Relaxed structures from a DFT study of gaseous W(CO)3; name: tricarbonyltungsten

They can include metastable forms and fragments. An ion may have rearranged or come apart. Learned potentials proposed many of the starting structures.

The neutral form of W(CO)3 (3 C, 3 O and 1 W atoms, singlet), relaxed in ωB97X-D3(BJ):
7
pbc="F F F"
W 1.179 -0.168 -0.574
C 0.714 1.062 0.815
O 0.4 1.793 1.653
C 0.151 -1.458 0.396
O -0.496 -2.21 0.988
C -0.469 0.338 -1.404
O -1.48 0.643 -1.874

The cation of W(CO)3 (3 C, 3 O and 1 W atoms, charge +1, doublet), relaxed in ωB97X-D3(BJ):
7
pbc="F F F"
W 1.165 -0.381 -0.561
C 0.698 0.97 0.779
O 0.396 1.744 1.552
C 0.01 -1.524 0.573
O -0.664 -2.151 1.232
C -0.361 0.433 -1.526
O -1.245 0.91 -2.049

The anion of W(CO)3 (3 C, 3 O and 1 W atoms, charge -1, doublet), relaxed in ωB97X-D3(BJ):
7
pbc="F F F"
W 1.13 -0.202 -0.738
C 0.875 0.866 0.83
O 0.712 1.516 1.791
C 0.044 -1.47 0.198
O -0.623 -2.242 0.774
C -0.553 0.54 -1.269
O -1.585 0.993 -1.586
